Relaxed structures from a DFT study of CH3O adsorbed on Rh(111) precovered with 6.0 Cl per nm²

They can include metastable forms and reference structures, such as a clean host or a free molecule. Learned potentials proposed many of the starting structures, and made any amorphous part.

A slab (CCl6H3ORh64), relaxed in rev-vdW-DF2 with the first 32 atoms held:
75
Lattice="10.7803 0 0 -5.3901 9.336 0 0 0 22.5" pbc="T T F"
Rh 0 1.556 6
Rh 2.695 1.556 6
Rh 5.39 1.556 6
Rh 8.085 1.556 6
Rh -1.347 3.89 6
Rh 1.347 3.89 6
Rh 4.043 3.89 6
Rh 6.738 3.89 6
Rh -2.695 6.224 6
Rh 0 6.224 6
Rh 2.695 6.224 6
Rh 5.39 6.224 6
Rh -4.043 8.558 6
Rh -1.348 8.558 6
Rh 1.348 8.558 6
Rh 4.043 8.558 6
Rh 1.347 0.778 8.2
Rh 4.043 0.778 8.2
Rh 6.738 0.778 8.2
Rh 9.433 0.778 8.2
Rh 0 3.112 8.2
Rh 2.695 3.112 8.2
Rh 5.39 3.112 8.2
Rh 8.085 3.112 8.2
Rh -1.347 5.446 8.2
Rh 1.347 5.446 8.2
Rh 4.043 5.446 8.2
Rh 6.738 5.446 8.2
Rh -2.695 7.78 8.2
Rh 0 7.78 8.2
Rh 2.695 7.78 8.2
Rh 5.39 7.78 8.2
Rh 8.099 0.007 10.407
Rh 10.769 0.012 10.38
Rh -1.349 2.347 10.385
Rh 1.359 2.331 10.368
Rh 6.726 2.322 10.37
Rh 4.042 2.355 10.381
Rh -0.005 4.668 10.359
Rh 2.683 4.684 10.395
Rh 5.401 4.671 10.361
Rh 8.085 4.665 10.357
Rh -1.353 7.021 10.37
Rh 1.358 6.982 10.407
Rh 4.035 7.007 10.366
Rh 6.722 6.986 10.405
Rh -2.711 9.33 10.366
Rh 0.011 9.326 10.368
Rh 2.694 1.559 12.52
Rh 5.394 1.55 12.52
Rh -1.356 3.895 12.507
Rh 4.049 3.871 12.522
Rh -2.719 6.237 12.542
Rh -0.01 6.239 12.535
Rh 5.421 6.185 12.54
Rh -1.367 8.55 12.526
Rh -4.052 8.551 12.549
Rh 1.353 8.553 12.547
Rh 0.012 1.574 12.554
Rh 8.068 1.556 12.575
Rh 1.347 3.864 12.554
Rh 6.735 3.864 12.557
Rh 2.639 6.22 12.639
Rh 4.059 8.613 12.559
O 4.104 5.304 14.009
Cl 4.016 0.726 14.423
Cl -1.407 5.614 14.428
Cl 5.462 8.364 14.546
Cl 7.362 2.685 14.561
Cl 0.678 2.752 14.56
Cl 1.826 7.595 14.633
C 4.137 5.138 15.43
H 3.228 4.605 15.747
H 5.033 4.557 15.698
H 4.176 6.132 15.898

A slab (CCl6H3ORh64), relaxed in rev-vdW-DF2 with the first 32 atoms held:
75
Lattice="10.7803 0 0 -5.3901 9.336 0 0 0 22.5" pbc="T T F"
Rh 0 1.556 6
Rh 2.695 1.556 6
Rh 5.39 1.556 6
Rh 8.085 1.556 6
Rh -1.347 3.89 6
Rh 1.347 3.89 6
Rh 4.043 3.89 6
Rh 6.738 3.89 6
Rh -2.695 6.224 6
Rh 0 6.224 6
Rh 2.695 6.224 6
Rh 5.39 6.224 6
Rh -4.043 8.558 6
Rh -1.348 8.558 6
Rh 1.348 8.558 6
Rh 4.043 8.558 6
Rh 1.347 0.778 8.2
Rh 4.043 0.778 8.2
Rh 6.738 0.778 8.2
Rh 9.433 0.778 8.2
Rh 0 3.112 8.2
Rh 2.695 3.112 8.2
Rh 5.39 3.112 8.2
Rh 8.085 3.112 8.2
Rh -1.347 5.446 8.2
Rh 1.347 5.446 8.2
Rh 4.043 5.446 8.2
Rh 6.738 5.446 8.2
Rh -2.695 7.78 8.2
Rh 0 7.78 8.2
Rh 2.695 7.78 8.2
Rh 5.39 7.78 8.2
Rh 5.385 0.008 10.365
Rh -1.349 2.343 10.358
Rh 1.332 2.33 10.385
Rh 4.026 2.336 10.376
Rh 6.747 2.334 10.367
Rh -0.005 4.686 10.375
Rh 2.698 4.654 10.4
Rh 5.39 4.675 10.366
Rh 8.078 4.674 10.427
Rh -1.358 6.995 10.372
Rh 1.355 6.994 10.37
Rh 4.048 7.016 10.373
Rh 6.743 6.99 10.435
Rh -5.384 9.333 10.36
Rh -2.686 9.324 10.37
Rh 2.681 9.332 10.365
Rh 5.39 1.541 12.521
Rh -0.011 1.564 12.506
Rh 8.065 1.564 12.528
Rh 4.005 3.865 12.533
Rh 6.753 3.883 12.547
Rh 0.014 6.22 12.526
Rh 2.71 6.227 12.546
Rh -1.348 8.567 12.52
Rh 1.353 8.571 12.522
Rh 4.028 8.557 12.521
Rh 2.688 1.546 12.557
Rh -1.342 3.914 12.567
Rh 1.344 3.905 12.572
Rh -2.746 6.204 12.64
Rh 5.375 6.255 12.58
Rh -4.02 8.562 12.561
Cl 9.274 0.753 14.418
Cl 5.407 3.008 14.412
Cl 0.086 7.863 14.403
Cl 2.035 0.432 14.549
Cl 0.04 3.957 14.554
Cl 3.988 6.252 14.557
O -2.559 6.398 14.56
H 7.903 4.522 15.429
C -3.151 5.586 15.547
H 6.527 5.668 15.546
H -2.772 5.941 16.522

A slab (CCl6H3ORh64), relaxed in rev-vdW-DF2 with the first 32 atoms held:
75
Lattice="10.7803 0 0 -5.3901 9.336 0 0 0 22.5" pbc="T T F"
Rh 0 1.556 6
Rh 2.695 1.556 6
Rh 5.39 1.556 6
Rh 8.085 1.556 6
Rh -1.347 3.89 6
Rh 1.347 3.89 6
Rh 4.043 3.89 6
Rh 6.738 3.89 6
Rh -2.695 6.224 6
Rh 0 6.224 6
Rh 2.695 6.224 6
Rh 5.39 6.224 6
Rh -4.043 8.558 6
Rh -1.348 8.558 6
Rh 1.348 8.558 6
Rh 4.043 8.558 6
Rh 1.347 0.778 8.2
Rh 4.043 0.778 8.2
Rh 6.738 0.778 8.2
Rh 9.433 0.778 8.2
Rh 0 3.112 8.2
Rh 2.695 3.112 8.2
Rh 5.39 3.112 8.2
Rh 8.085 3.112 8.2
Rh -1.347 5.446 8.2
Rh 1.347 5.446 8.2
Rh 4.043 5.446 8.2
Rh 6.738 5.446 8.2
Rh -2.695 7.78 8.2
Rh 0 7.78 8.2
Rh 2.695 7.78 8.2
Rh 5.39 7.78 8.2
Rh 6.74 2.339 10.348
Rh 5.39 4.672 10.349
Rh 5.397 0.021 10.389
Rh 8.07 0.003 10.405
Rh 10.769 0 10.373
Rh -1.333 2.329 10.375
Rh 4.016 2.335 10.36
Rh 1.341 2.354 10.371
Rh -0.005 4.68 10.422
Rh 2.704 4.677 10.419
Rh 8.074 4.657 10.396
Rh -4.046 7.018 10.37
Rh -1.357 6.99 10.376
Rh 1.349 6.997 10.369
Rh 4.046 6.999 10.378
Rh -2.687 9.334 10.364
Rh -0.005 1.56 12.527
Rh 2.698 1.561 12.528
Rh 5.376 1.558 12.542
Rh 4.025 3.888 12.542
Rh 6.728 3.882 12.504
Rh 5.411 6.244 12.548
Rh -4.034 8.556 12.518
Rh -1.355 8.574 12.524
Rh 1.34 8.603 12.542
Rh 4.039 8.558 12.549
Rh 8.106 1.55 12.564
Rh -1.339 3.88 12.571
Rh 1.359 3.925 12.582
Rh -2.703 6.23 12.557
Rh -0.024 6.206 12.557
Rh 2.74 6.22 12.573
O 5.281 3.06 14.004
Cl 1.383 0.743 14.408
Cl -0.145 7.795 14.422
Cl 6.788 6.112 14.547
Cl 8.691 2.742 14.551
Cl 3.321 7.537 14.554
Cl 1.533 4.224 14.847
C 5.115 2.993 15.427
H 4.131 2.556 15.655
H 5.924 2.376 15.844
H 5.172 4.015 15.83

A slab (CCl6H3ORh64), relaxed in rev-vdW-DF2 with the first 32 atoms held:
75
Lattice="10.7803 0 0 -5.3901 9.336 0 0 0 22.5" pbc="T T F"
Rh 0 1.556 6
Rh 2.695 1.556 6
Rh 5.39 1.556 6
Rh 8.085 1.556 6
Rh -1.347 3.89 6
Rh 1.347 3.89 6
Rh 4.043 3.89 6
Rh 6.738 3.89 6
Rh -2.695 6.224 6
Rh 0 6.224 6
Rh 2.695 6.224 6
Rh 5.39 6.224 6
Rh -4.043 8.558 6
Rh -1.348 8.558 6
Rh 1.348 8.558 6
Rh 4.043 8.558 6
Rh 1.347 0.778 8.2
Rh 4.043 0.778 8.2
Rh 6.738 0.778 8.2
Rh 9.433 0.778 8.2
Rh 0 3.112 8.2
Rh 2.695 3.112 8.2
Rh 5.39 3.112 8.2
Rh 8.085 3.112 8.2
Rh -1.347 5.446 8.2
Rh 1.347 5.446 8.2
Rh 4.043 5.446 8.2
Rh 6.738 5.446 8.2
Rh -2.695 7.78 8.2
Rh 0 7.78 8.2
Rh 2.695 7.78 8.2
Rh 5.39 7.78 8.2
Rh 2.703 0.016 10.362
Rh 1.326 2.338 10.368
Rh 4.038 2.34 10.358
Rh 6.75 2.325 10.368
Rh -1.353 2.352 10.367
Rh -2.704 4.692 10.409
Rh 0.009 4.681 10.41
Rh 2.704 4.663 10.386
Rh 5.387 4.667 10.358
Rh -1.35 7 10.365
Rh 1.351 6.992 10.377
Rh 4.043 7.018 10.369
Rh 6.74 6.985 10.392
Rh -5.372 9.328 10.379
Rh -0.024 9.334 10.408
Rh 2.68 9.33 10.372
Rh 5.388 1.535 12.543
Rh 8.069 1.549 12.525
Rh -0.007 1.566 12.519
Rh 4.041 3.886 12.506
Rh 6.742 3.881 12.528
Rh -4.053 8.573 12.517
Rh -1.368 8.612 12.54
Rh 1.333 8.559 12.547
Rh 4.043 8.556 12.523
Rh 2.662 1.573 12.563
Rh -1.352 3.897 12.553
Rh 1.337 3.884 12.572
Rh -2.727 6.184 12.639
Rh 0.055 6.217 12.559
Rh 2.712 6.229 12.554
Rh 5.364 6.245 12.564
O -2.789 7.925 14.008
Cl 9.367 0.797 14.424
Cl 5.498 2.996 14.425
Cl 0.534 7.561 14.549
Cl 1.956 2.706 14.563
Cl -1.942 4.802 14.634
Cl 4.06 6.236 14.562
C -2.917 8.042 15.429
H -3.001 9.107 15.693
H -3.817 7.496 15.751
H -2.022 7.606 15.897
